Relaxed crystal structures

Tm2GeS (I41/amd), relaxed in r2SCAN:
{"group": "I4_1/amd", "origin": 2, "cell": {"a": 5.612, "c": 11.264}, "sites": [["Tm", "8e", 0, 0.25, 0.1248], ["Ge", "4a", 0, 0.75, 0.125], ["S", "4b", 0, 0.25, 0.375]]}

Tm2GeS (R-3m), relaxed in r2SCAN:
{"group": "R-3m", "cell": {"a": 3.98, "c": 19.508}, "sites": [["Tm", "6c", 0, 0, 0.2515], ["Ge", "3a", 0, 0, 0], ["S", "3b", 0, 0, 0.5]]}
